Relaxed crystal structures

TlGaSe2 (C2/c), relaxed in r2SCAN+rVV10:
{"group": "C2/c", "cell": {"a": 8.035, "b": 10.527, "c": 6.258, "beta": 121.45}, "sites": [["Tl", "4e", 0, 0.3762, 0.25], ["Ga", "4e", 0, 0.9937, 0.25], ["Se", "8f", 0.1947, 0.1217, 0.1391]]}

TlGaSe2 (I-4m2), relaxed in r2SCAN+rVV10:
{"group": "I-4m2", "cell": {"a": 3.841, "c": 13.963}, "sites": [["Tl", "2a", 0, 0, 0], ["Ga", "2c", 0, 0.5, 0.25], ["Se", "4e", 0, 0, 0.3564]]}

TlGaSe2 (C2/m), relaxed in r2SCAN+rVV10:
{"group": "C2/m", "cell": {"a": 11.788, "b": 6.029, "c": 7.013, "beta": 117.21}, "sites": [["Tl", "4i", 0.1657, 0, 0.6063], ["Ga", "4g", 0, 0.2494, 0], ["Se", "4i", 0.5513, 0, 0.2971], ["Se", "4i", 0.1755, 0, 0.0704]]}
